Relaxed structures: I4/mcm Mo2B(001) on Fm-3m Co2FeAl(100)

1 cell of Mo2B(001) on 2 of Co2FeAl(100), with [100] along [001]; the film is strained by +2.0% and +2.0% in the plane and −1.6% along its normal. The learned potential PET-MAD placed the film on the substrate, for up to three pairs of terminations. DFT then relaxed up to 6 Å on each side of the interface, with the rest of the substrate held and the rest of the film rigid, and the same atoms of each slab alone.

The interface (10 Al, 10 B, 20 Co, 10 Fe and 20 Mo atoms), relaxed in r2SCAN+rVV10:
70
Lattice="3.9907 3.9907 0 -3.9907 3.9907 0 0 0 38.4" pbc="T T F"
Co 0 1.995 6.968
Co -1.995 3.991 6.968
Co 1.995 3.991 6.968
Co 0 5.986 6.968
Fe 0 0 8.379
Al -1.995 1.995 8.379
Al 1.995 1.995 8.379
Fe 0 3.991 8.379
Co 0 1.995 9.79
Co -1.995 3.991 9.79
Co 1.995 3.991 9.79
Co 0 5.986 9.79
Al 0 0 11.201
Fe -1.995 1.995 11.201
Fe 1.995 1.995 11.201
Al 0 3.991 11.201
Co 0 1.995 12.612
Co -1.995 3.991 12.612
Co 1.995 3.991 12.612
Co 0 5.986 12.612
Fe 0 0 14.023
Al -1.995 1.995 14.023
Al 1.995 1.995 14.023
Fe 0 3.991 14.023
Co 0.001 1.996 15.44
Co -1.996 3.991 15.44
Co 1.996 3.99 15.44
Co 0 5.986 15.44
Al 0 0 16.835
Fe -1.995 1.995 16.844
Fe 1.996 1.995 16.847
Al 0 3.991 16.834
Co -0.006 1.989 18.29
Co -1.989 3.984 18.29
Co 1.989 3.998 18.29
Co 0.007 5.992 18.29
Fe 0 0 19.594
Fe 0 3.991 19.594
Al -1.995 1.996 19.75
Al 1.996 1.996 19.698
Mo 0.033 2.456 21.603
Mo -2.456 4.023 21.603
Mo 2.457 3.96 21.603
Mo -0.03 5.525 21.603
B -1.994 1.996 22.648
B 1.997 1.996 22.901
Mo -0.045 1.338 23.902
Mo -1.336 3.945 23.902
Mo 1.338 4.037 23.902
Mo 0.047 6.645 23.902
B 1.997 1.996 24.9
B -1.994 1.996 25.234
Mo 0.057 2.634 26.245
Mo 2.634 3.936 26.245
Mo -2.631 4.047 26.245
Mo -0.054 5.349 26.245
B -1.994 1.996 27.238
B 1.997 1.997 27.595
Mo -0.038 1.357 28.573
Mo -1.356 3.951 28.574
Mo 1.357 4.031 28.574
Mo 0.042 6.626 28.573
B -1.994 5.986 29.633
B -1.993 1.996 29.743
Mo -0.001 2.629 30.872
Mo -2.628 3.991 30.873
Mo 2.633 3.995 30.872
Mo 0.004 5.351 30.872
B -1.995 1.995 31.54
B 1.996 1.996 31.484

The strained slab of I4/mcm Mo2B(001) alone (10 B and 20 Mo atoms), relaxed in r2SCAN+rVV10:
30
Lattice="3.9907 3.9907 0 -3.9907 3.9907 0 0 0 23.04" pbc="T T F"
Mo 0.129 2.607 6.589
Mo 2.607 3.866 6.588
Mo -2.6 4.118 6.589
Mo -0.123 5.381 6.588
B -1.992 1.997 7.35
B 1.998 1.997 7.865
Mo -0.061 1.387 8.805
Mo -1.382 3.929 8.806
Mo 1.389 4.057 8.805
Mo 0.067 6.598 8.806
B -1.992 5.988 9.833
B -1.992 1.997 10.181
Mo 0.062 2.637 11.164
Mo 2.638 3.934 11.164
Mo -2.632 4.052 11.164
Mo -0.056 5.348 11.165
B -1.992 1.998 12.155
B 1.999 1.998 12.513
Mo -0.037 1.358 13.491
Mo -1.354 3.952 13.492
Mo 1.359 4.032 13.492
Mo 0.044 6.627 13.491
B -1.992 5.987 14.551
B -1.991 1.997 14.661
Mo 0.001 2.631 15.789
Mo -2.626 3.993 15.791
Mo 2.635 3.996 15.79
Mo 0.005 5.352 15.79
B 1.998 1.997 16.402
B -1.993 1.996 16.458

The interface (10 Al, 10 B, 20 Co, 10 Fe and 20 Mo atoms), relaxed in r2SCAN+rVV10:
70
Lattice="3.9907 3.9907 0 -3.9907 3.9907 0 0 0 38.4" pbc="T T F"
Al 0 0 6.958
Fe -1.995 1.995 6.958
Fe 1.995 1.995 6.958
Al 0 3.991 6.958
Co 0 1.995 8.369
Co -1.995 3.991 8.369
Co 1.995 3.991 8.369
Co 0 5.986 8.369
Fe 0 0 9.78
Al -1.995 1.995 9.78
Al 1.995 1.995 9.78
Fe 0 3.991 9.78
Co 0 1.995 11.191
Co -1.995 3.991 11.191
Co 1.995 3.991 11.191
Co 0 5.986 11.191
Al 0 0 12.602
Fe -1.995 1.995 12.602
Fe 1.995 1.995 12.602
Al 0 3.991 12.602
Co 0 1.995 14.013
Co -1.995 3.991 14.013
Co 1.995 3.991 14.013
Co 0 5.986 14.013
Fe -0.001 0.001 15.42
Al -1.994 1.996 15.416
Al 1.994 1.994 15.416
Fe 0.001 3.99 15.421
Co 0 1.995 16.846
Co -1.995 3.991 16.838
Co 1.995 3.991 16.841
Co 0 5.986 16.842
Fe 2.002 2.003 18.233
Al -3.981 3.981 18.241
Al -0.01 4.001 18.242
Fe 1.989 5.978 18.233
Co -1.995 3.991 19.633
Co 1.995 3.99 19.629
Co 0 1.995 19.672
Co 0 5.986 19.747
Mo -1.957 2.337 21.367
Mo 0.336 3.951 21.37
Mo 3.654 4.03 21.37
Mo -2.033 5.645 21.368
B 0 5.986 22.516
B 0 1.995 22.761
Mo 2.044 2.659 23.73
Mo -3.329 3.943 23.729
Mo -0.661 4.038 23.729
Mo 1.947 5.323 23.73
B 0 1.995 24.718
B 0 5.986 25.061
Mo -1.94 2.628 26.068
Mo 0.632 3.936 26.066
Mo 3.359 4.046 26.066
Mo -2.051 5.353 26.068
B 0 5.986 27.065
B 0 1.996 27.422
Mo 2.036 2.635 28.4
Mo -3.353 3.95 28.401
Mo -0.639 4.03 28.401
Mo 1.956 5.347 28.4
B 0 1.995 29.46
B 0.001 5.986 29.57
Mo -1.998 2.629 30.699
Mo 0.636 3.994 30.699
Mo 3.357 3.991 30.701
Mo -1.993 5.35 30.7
B -0.001 1.995 31.311
B -0.001 5.985 31.368

The interface (10 Al, 10 B, 20 Co, 10 Fe and 20 Mo atoms), relaxed in r2SCAN+rVV10:
70
Lattice="3.9907 3.9907 0 -3.9907 3.9907 0 0 0 38.4" pbc="T T F"
Co 0 1.995 6.737
Co -1.995 3.991 6.737
Co 1.995 3.991 6.737
Co 0 5.986 6.737
Fe 0 0 8.148
Al -1.995 1.995 8.148
Al 1.995 1.995 8.148
Fe 0 3.991 8.148
Co 0 1.995 9.559
Co -1.995 3.991 9.559
Co 1.995 3.991 9.559
Co 0 5.986 9.559
Al 0 0 10.97
Fe -1.995 1.995 10.97
Fe 1.995 1.995 10.97
Al 0 3.991 10.97
Co 0 1.995 12.381
Co -1.995 3.991 12.381
Co 1.995 3.991 12.381
Co 0 5.986 12.381
Fe 0 0 13.792
Al -1.995 1.995 13.792
Al 1.995 1.995 13.792
Fe 0 3.991 13.792
Co 0 1.996 15.209
Co -1.995 3.992 15.209
Co 1.997 3.991 15.209
Co 0.001 5.988 15.209
Al 0.001 0.002 16.612
Fe -1.994 1.997 16.613
Fe 1.997 1.997 16.613
Al 0.001 3.992 16.604
Co -0.012 2.026 18.071
Co -1.965 4.007 18.071
Co 1.969 3.98 18.071
Co 0.016 5.96 18.072
Fe -3.988 3.991 19.275
Al -1.991 1.996 19.46
Al 1.994 2 19.459
Fe 0.003 3.998 19.593
B 0.014 0.013 21.167
Mo -0.469 2.064 21.607
Mo 1.952 3.524 21.606
Mo -1.927 4.484 21.612
Mo 0.491 5.943 21.612
B 0.012 0.013 22.862
B 0.014 4.003 22.963
Mo 0.676 1.977 23.954
Mo -2.013 3.34 23.955
Mo 2.04 4.666 23.955
Mo -0.649 6.03 23.956
B 0.014 4.004 24.952
B 0.013 0.013 25.29
Mo -0.624 2.076 26.289
Mo 1.944 3.366 26.291
Mo -1.917 4.641 26.289
Mo 0.653 5.936 26.292
B 0.013 0.013 27.274
B 0.012 4.004 27.669
Mo 0.649 1.962 28.648
Mo -2.028 3.366 28.646
Mo 2.054 4.64 28.646
Mo -0.625 6.044 28.646
B 0.012 4.003 29.679
B 0.013 0.013 29.859
Mo -0.599 2.009 30.907
Mo 2.004 3.392 30.906
Mo -1.982 4.609 30.907
Mo 0.616 5.998 30.906
B 0.011 0.011 31.617

The strained slab of I4/mcm Mo2B(001) alone (10 B and 20 Mo atoms), relaxed in r2SCAN+rVV10:
30
Lattice="3.9907 3.9907 0 -3.9907 3.9907 0 0 0 24" pbc="T T F"
B 0.033 0.034 6.649
Mo -0.577 2.048 7.389
Mo 2.01 3.415 7.389
Mo -1.944 4.634 7.389
Mo 0.642 6.002 7.389
B 0.033 0.034 8.452
B 0.033 4.025 8.649
Mo 0.65 1.978 9.655
Mo -2.013 3.407 9.655
Mo 2.079 4.641 9.655
Mo -0.584 6.07 9.656
B 0.033 4.025 10.651
B 0.032 0.033 11.028
Mo -0.605 2.096 11.996
Mo 1.963 3.386 11.998
Mo -1.898 4.661 11.996
Mo 0.672 5.955 11.999
B 0.033 0.033 12.981
B 0.031 4.023 13.376
Mo 0.668 1.981 14.354
Mo -2.009 3.386 14.353
Mo 2.073 4.66 14.353
Mo -0.606 6.064 14.353
B 0.031 4.022 15.386
B 0.032 0.033 15.566
Mo -0.58 2.029 16.613
Mo 2.023 3.411 16.613
Mo -1.963 4.629 16.614
Mo 0.635 6.018 16.612
B 0.03 0.031 17.323
